Relaxed surfaces of Mg2NiZn3 (R-3m)

Miller indices refer to the conventional cell with roughly a = 5.0 Å, c = 12.3 Å. A slab's termination, or an adsorbate's site, needn't be the most stable one. Unless it was free, the lattice is the bulk crystal's, which may come from another functional.

A (10-11) slab with H added as an adsorbate (HMg4Ni2Zn6), relaxed in RPBE with the first 6 atoms held:
13
Lattice="5.1313 0 0 -2.5382 4.4596 0 0 0 21.1742" pbc="T T F"
Zn 1.301 0.719 5.792
Zn 2.612 2.973 5.792
Ni -0.02 2.996 6.185
Mg 3.844 0.748 7.472
Zn 1.324 2.214 8.014
Mg -1.197 3.679 8.556
Ni 2.591 1.477 10.046
Zn 0.007 1.471 10.207
Zn 1.318 3.725 10.207
Mg -1.237 3.702 11.606
Zn 3.854 0.741 12.432
Mg 1.385 2.178 12.664
H 2.862 1.331 13.665

A (10-11) slab with CO added as an adsorbate (CMg4Ni2OZn6), relaxed in RPBE with the first 6 atoms held:
14
Lattice="5.1313 0 0 -2.5382 4.4596 0 0 0 21.1742" pbc="T T F"
Mg 1.341 2.204 6.041
Zn 3.822 0.762 6.323
Mg -1.243 3.706 6.994
Zn 0.027 1.476 8.556
Ni 2.593 1.476 8.556
Zn 1.324 3.706 8.556
Mg -1.174 3.666 10.108
Zn 1.349 2.199 10.67
Mg 3.879 0.728 11.336
Zn 1.363 0.664 12.766
Ni 0.099 2.925 12.768
Zn 2.69 2.946 12.765
C 0.144 2.898 14.539
O 0.153 2.891 15.701
